Relaxed structures: P-3m1 Ge2As2Te5(0001) on R-3 CrGeTe3(0001)

3 cells of Ge2As2Te5(0001) on 1 of CrGeTe3(0001), with [01-10] along [2-1-10]; the film is strained by −3.4% and −3.4% in the plane and +3.6% along its normal. The learned potential PET-MAD placed the film on the substrate, for up to three pairs of terminations. DFT then relaxed up to 6 Å on each side of the interface, with the rest of the substrate held and the rest of the film rigid, and the same atoms of each slab alone.

The interface (12 As, 8 Cr, 20 Ge and 54 Te atoms), relaxed in r2SCAN+rVV10:
94
Lattice="6.8752 0 0 3.4376 5.9541 0 0 0 76.8" pbc="T T F"
Te 2.152 0.202 8.741
Te 5.625 1.763 8.741
Te 2.536 3.99 8.741
Ge 6.875 3.969 9.275
Cr 3.438 1.985 10.445
Cr 0 0 10.489
Ge 6.875 3.969 11.658
Te 4.688 0.222 12.193
Te 1.286 1.783 12.193
Te 4.339 3.949 12.193
Te 5.974 2.005 15.672
Te 9.027 4.171 15.672
Te 5.625 5.732 15.672
Ge 3.438 1.985 16.206
Cr 0 0 17.376
Cr 6.875 3.969 17.419
Ge 3.438 1.985 18.589
Te 7.777 1.964 19.124
Te 4.688 4.191 19.124
Te 8.161 5.753 19.124
Te 2.536 0.02 22.602
Te 5.59 2.186 22.602
Te 2.187 3.748 22.602
Ge 0 0 23.137
Cr 6.875 3.969 24.307
Cr 3.438 1.985 24.35
Ge 0 0 25.52
Te 8.126 2.207 26.055
Te 4.723 3.768 26.055
Te 7.777 5.934 26.055
Te 2.157 0.204 29.535
Te 5.618 1.765 29.535
Te 2.537 3.984 29.536
Ge 6.875 3.969 30.064
Cr 3.438 1.984 31.246
Cr 6.875 0.001 31.27
Ge 6.875 3.969 32.448
Te 4.694 0.215 32.985
Te 1.276 1.782 32.985
Te 4.341 3.958 32.984
Te 5.724 1.983 36.383
Te 9.133 3.953 36.384
Te 5.723 5.919 36.384
As 3.422 1.961 37.968
As 6.859 3.946 37.98
As 10.296 5.931 37.968
Te 8.007 1.963 39.89
Te 4.562 3.952 39.89
Te 8.006 5.941 39.889
Ge 5.712 1.964 41.635
Ge 9.149 3.948 41.635
Ge 5.712 5.933 41.635
Te 3.419 1.966 43.466
Te 6.857 3.951 43.466
Te 10.295 5.936 43.466
Ge 8.001 1.962 45.296
Ge 4.563 3.947 45.296
Ge 8.001 5.931 45.296
Te 5.71 1.967 47.051
Te 9.147 3.951 47.051
Te 5.71 5.936 47.051
As 3.416 1.962 48.973
As 6.854 3.947 48.973
As 10.292 5.931 48.973
Te 8.002 1.966 50.578
Te 4.564 3.951 50.578
Te 8.002 5.935 50.578
Te 5.713 1.964 53.852
Te 9.151 3.948 53.852
Te 5.713 5.933 53.852
As 3.42 1.966 55.456
As 6.858 3.95 55.456
As 10.295 5.935 55.456
Te 8.004 1.966 57.381
Te 4.566 3.95 57.381
Te 8.004 5.935 57.381
Ge 5.712 1.964 59.135
Ge 9.149 3.948 59.135
Ge 5.712 5.933 59.135
Te 3.419 1.966 60.965
Te 6.857 3.951 60.965
Te 10.295 5.936 60.965
Ge 8.001 1.962 62.796
Ge 4.563 3.947 62.796
Ge 8.001 5.931 62.796
Te 5.712 1.968 64.551
Te 9.15 3.952 64.551
Te 5.712 5.937 64.551
As 3.418 1.963 66.431
As 6.855 3.948 66.431
As 10.293 5.933 66.431
Te 8.002 1.966 68.061
Te 4.564 3.95 68.061
Te 8.002 5.935 68.061

The strained slab of P-3m1 Ge2As2Te5(0001) alone (12 As, 12 Ge and 30 Te atoms), relaxed in r2SCAN+rVV10:
54
Lattice="6.8752 0 0 3.4376 5.9541 0 0 0 44.8" pbc="T T F"
Te 5.716 1.965 6.562
Te 2.276 3.94 6.566
Te 5.707 5.932 6.564
As 3.424 1.954 8.146
As 6.857 3.946 8.145
As 10.291 5.927 8.145
Te 8.002 1.963 10.058
Te 4.564 3.948 10.059
Te 8.002 5.932 10.062
Ge 5.71 1.96 11.821
Ge 9.147 3.945 11.821
Ge 5.71 5.929 11.821
Te 3.417 1.963 13.652
Te 6.855 3.948 13.652
Te 10.293 5.933 13.652
Ge 7.999 1.959 15.483
Ge 4.561 3.943 15.483
Ge 7.999 5.928 15.483
Te 5.707 1.963 17.238
Te 9.145 3.948 17.238
Te 5.707 5.933 17.238
As 3.414 1.959 19.16
As 6.852 3.943 19.16
As 10.29 5.928 19.16
Te 8 1.963 20.765
Te 4.562 3.947 20.765
Te 8 5.932 20.765
Te 5.711 1.96 24.038
Te 9.149 3.945 24.038
Te 5.711 5.929 24.038
As 3.418 1.962 25.643
As 6.856 3.947 25.643
As 10.293 5.931 25.643
Te 8.002 1.962 27.568
Te 4.564 3.947 27.568
Te 8.002 5.931 27.568
Ge 5.71 1.96 29.321
Ge 9.147 3.945 29.321
Ge 5.71 5.929 29.321
Te 3.417 1.963 31.152
Te 6.855 3.948 31.152
Te 10.293 5.933 31.152
Ge 7.999 1.959 32.983
Ge 4.561 3.943 32.983
Ge 7.999 5.928 32.983
Te 5.71 1.964 34.738
Te 9.148 3.949 34.738
Te 5.71 5.934 34.738
As 3.416 1.96 36.617
As 6.853 3.945 36.617
As 10.291 5.929 36.617
Te 8 1.962 38.248
Te 4.562 3.947 38.248
Te 8 5.931 38.248
